Relaxed surfaces of As2Te2S (R-3m)

Miller indices refer to the conventional cell with roughly a = 3.8 Å, c = 27.8 Å. A slab's termination, or an adsorbate's site, needn't be the most stable one. Unless it was free, the lattice is the bulk crystal's, which may come from another functional.

A (0001) slab (4 As, 2 S and 4 Te atoms), relaxed in r2SCAN+rVV10:
10
Lattice="3.9035 0 0 -1.9518 3.3805 0 0 0 30.3399" pbc="T T F"
Te 0 0 7.122
As 1.952 1.127 8.747
S 0 2.254 10.303
As 0 0 11.854
Te 1.952 1.127 13.487
Te 0 2.254 16.853
As 0 0 18.486
S 1.952 1.127 20.037
As 0 2.254 21.593
Te 0 0 23.218
